Relaxed crystal structures

GeAs (I41/a), relaxed in r2SCAN:
{"group": "I4_1/a", "origin": 1, "cell": {"a": 7.917, "c": 12.888}, "sites": [["Ge", "16f", 0.8776, 0.2528, 0.0712], ["As", "16f", 0.9869, 0.2972, 0.8952]]}

GeAs (Cmce), relaxed in r2SCAN:
{"group": "Cmce", "cell": {"a": 3.774, "b": 21.949, "c": 16.507}, "sites": [["Ge", "8f", 0, 0.0539, 0.0187], ["Ge", "8f", 0, 0.6814, 0.0801], ["Ge", "8f", 0, 0.6785, 0.9316], ["As", "8f", 0, 0.1136, 0.8911], ["As", "8f", 0, 0.2288, 0.1508], ["As", "8f", 0, 0.5728, 0.1112]]}

Ge7As5 (C2/m), relaxed in r2SCAN:
{"group": "C2/m", "cell": {"a": 22.567, "b": 3.811, "c": 17.764, "beta": 102.27}, "sites": [["Ge", "4i", 0.0555, 0, 0.0172], ["Ge", "4i", 0.6891, 0, 0.075], ["Ge", "4i", 0.6624, 0, 0.9341], ["Ge", "4i", 0.2496, 0, 0.1257], ["Ge", "4i", 0.2746, 0, 0.2662], ["Ge", "4i", 0.8142, 0, 0.437], ["Ge", "4i", 0.7031, 0, 0.3967], ["As", "4i", 0.0933, 0, 0.8955], ["As", "4i", 0.5887, 0, 0.1049], ["As", "4i", 0.1766, 0, 0.3079], ["As", "4i", 0.8424, 0, 0.3119], ["As", "4i", 0.3644, 0, 0.5122]]}

Ge5As4 (C2/m), relaxed in r2SCAN:
{"group": "C2/m", "cell": {"a": 38.495, "b": 3.795, "c": 22.248, "beta": 112.63}, "sites": [["Ge", "4i", 0.0097, 0, 0.9537], ["Ge", "4i", 0.5412, 0, 0.851], ["Ge", "4i", 0.4722, 0, 0.8037], ["Ge", "4i", 0.0669, 0, 0.8165], ["Ge", "4i", 0.036, 0, 0.6981], ["Ge", "4i", 0.9671, 0, 0.6594], ["Ge", "4i", 0.4926, 0, 0.5488], ["Ge", "4i", 0.1355, 0, 0.8602], ["Ge", "4i", 0.719, 0, 0.904], ["Ge", "4i", 0.6995, 0, 0.997], ["As", "4i", 0.9519, 0, 0.8532], ["As", "4i", 0.5531, 0, 0.9665], ["As", "4i", 0.5532, 0, 0.645], ["As", "4i", 0.9503, 0, 0.5417], ["As", "4i", 0.4352, 0, 0.6862], ["As", "4i", 0.156, 0, 0.9803], ["As", "4i", 0.6577, 0, 0.8137], ["As", "4i", 0.2556, 0, 0.8898]]}

Ge7As5 (Pbam), relaxed in r2SCAN:
{"group": "Pbam", "cell": {"a": 11.897, "b": 31.231, "c": 3.809}, "sites": [["Ge", "4g", 0.5036, 0.2555, 0], ["Ge", "4h", 0.7188, 0.2083, 0.5], ["Ge", "4h", 0.5582, 0.1591, 0.5], ["Ge", "4g", 0.8384, 0.1983, 0], ["Ge", "4g", 0.8797, 0.122, 0], ["Ge", "4g", 0.7107, 0.0769, 0], ["Ge", "4h", 0.9191, 0.0242, 0.5], ["As", "4g", 0.4379, 0.1802, 0], ["As", "4h", 0.6234, 0.2771, 0.5], ["As", "4h", -0.0049, 0.0984, 0.5], ["As", "4g", 0.7961, 0.0057, 0], ["As", "4h", 0.58, 0.081, 0.5]]}

Ge5As4 (P21/m), relaxed in r2SCAN:
{"group": "P2_1/m", "cell": {"a": 22.248, "b": 3.795, "c": 17.778, "beta": 102.44}, "sites": [["Ge", "2e", 0.8022, 0.25, 0.0149], ["Ge", "2e", 0.9377, 0.75, 0.0742], ["Ge", "2e", 0.9112, 0.75, 0.9333], ["Ge", "2e", 0.9992, 0.25, 0.1255], ["Ge", "2e", 0.0243, 0.25, 0.2661], ["Ge", "2e", 0.0648, 0.75, 0.437], ["Ge", "2e", 0.9521, 0.75, 0.3965], ["Ge", "2e", 0.3105, 0.75, 0.0203], ["Ge", "2e", 0.4465, 0.25, 0.0777], ["Ge", "2e", 0.4186, 0.25, 0.9363], ["As", "2e", 0.841, 0.25, 0.8937], ["As", "2e", 0.8355, 0.75, 0.1029], ["As", "2e", 0.9249, 0.25, 0.3075], ["As", "2e", 0.0933, 0.75, 0.312], ["As", "2e", 0.1161, 0.25, 0.5124], ["As", "2e", 0.3481, 0.75, 0.899], ["As", "2e", 0.3446, 0.25, 0.1077], ["As", "2e", 0.505, 0.75, 0.1442]]}

Ge7As6 (C2/m), relaxed in r2SCAN:
{"group": "I2/m", "cell": {"a": 19.819, "b": 3.797, "c": 22.261, "beta": 92.48}, "sites": [["Ge", "4i", 0.0172, 0, 0.9479], ["Ge", "4i", 0.5736, 0, 0.3267], ["Ge", "4i", 0.4498, 0, 0.3202], ["Ge", "4i", 0.1199, 0, 0.777], ["Ge", "4i", 0.0652, 0, 0.6766], ["Ge", "4i", 0.9414, 0, 0.6789], ["Ge", "4i", 0.4867, 0, 0.0531], ["As", "4i", 0.9136, 0, 0.8817], ["As", "4i", 0.595, 0, 0.4349], ["As", "4i", 0.5958, 0, 0.1131], ["As", "4i", 0.9108, 0, 0.5714], ["As", "4i", 0.3839, 0, 0.2246], ["As", "4i", 0.2435, 0, 0.7866]]}

Ge5SiAs4 (C2/m), relaxed in r2SCAN:
{"group": "C2/m", "cell": {"a": 22.394, "b": 3.809, "c": 16.632, "beta": 121.03}, "sites": [["Ge", "4i", 0.9551, 0, 0.0212], ["Ge", "4i", 0.3574, 0, 0.0922], ["Ge", "4i", 0.2945, 0, 0.9203], ["Ge", "4i", 0.8911, 0, 0.3188], ["Ge", "4i", 0.4567, 0, 0.5226], ["Si", "4i", 0.8295, 0, 0.1509], ["As", "4i", 0.8396, 0, 0.8733], ["As", "4i", 0.4774, 0, 0.1278], ["As", "4i", 0.0181, 0, 0.3712], ["As", "4i", 0.3485, 0, 0.3712]]}

Ge11As9 (Pnnm), relaxed in r2SCAN:
{"group": "Pnnm", "cell": {"a": 24.786, "b": 32.292, "c": 3.797}, "sites": [["Ge", "4g", 0.9705, 0.0304, 0], ["Ge", "4g", 0.4086, 0.391, 0], ["Ge", "4g", 0.349, 0.451, 0], ["Ge", "4g", 0.8915, 0.1524, 0], ["Ge", "4g", 0.7947, 0.1682, 0], ["Ge", "4g", 0.7409, 0.1044, 0], ["Ge", "4g", 0.1287, 0.34, 0], ["Ge", "4g", 0.1827, 0.2762, 0], ["Ge", "4g", 0.5203, 0.2119, 0], ["Ge", "4g", 0.5743, 0.275, 0], ["Ge", "4g", 0.9507, 0.2129, 0], ["As", "4g", 0.8761, 0.0049, 0], ["As", "4g", 0.4963, 0.4248, 0], ["As", "4g", 0.2509, 0.4433, 0], ["As", "4g", 0.6426, 0.1131, 0], ["As", "4g", 0.2809, 0.2848, 0], ["As", "4g", 0.0298, 0.3356, 0], ["As", "4g", 0.6726, 0.2716, 0], ["As", "4g", 0.4293, 0.2411, 0], ["As", "4g", 0.0431, 0.1829, 0]]}

Ge5As4 (Pnma), relaxed in r2SCAN:
{"group": "Pnma", "cell": {"a": 33.206, "b": 3.791, "c": 21.742}, "sites": [["Ge", "4c", 0.2098, 0.25, 0.6567], ["Ge", "4c", 0.1959, 0.75, 0.7925], ["Ge", "4c", 0.2679, 0.75, 0.7679], ["Ge", "4c", 0.1767, 0.25, 0.8534], ["Ge", "4c", 0.2241, 0.25, 0.9391], ["Ge", "4c", 0.2948, 0.25, 0.9061], ["Ge", "4c", 0.2879, 0.75, 0.0433], ["Ge", "4c", 0.1058, 0.25, 0.8847], ["Ge", "4c", 0.0177, 0.75, 0.9116], ["Ge", "4c", 0.0575, 0.75, 0.0068], ["As", "4c", 0.2794, 0.25, 0.6975], ["As", "4c", 0.1672, 0.75, 0.6897], ["As", "4c", 0.2162, 0.75, 0.01], ["As", "4c", 0.3286, 0.25, 0.0059], ["As", "4c", 0.3208, 0.75, 0.8464], ["As", "4c", 0.1045, 0.25, 0.9988], ["As", "4c", 0.0713, 0.75, 0.835], ["As", "4c", 0.9727, 0.25, 0.8906]]}
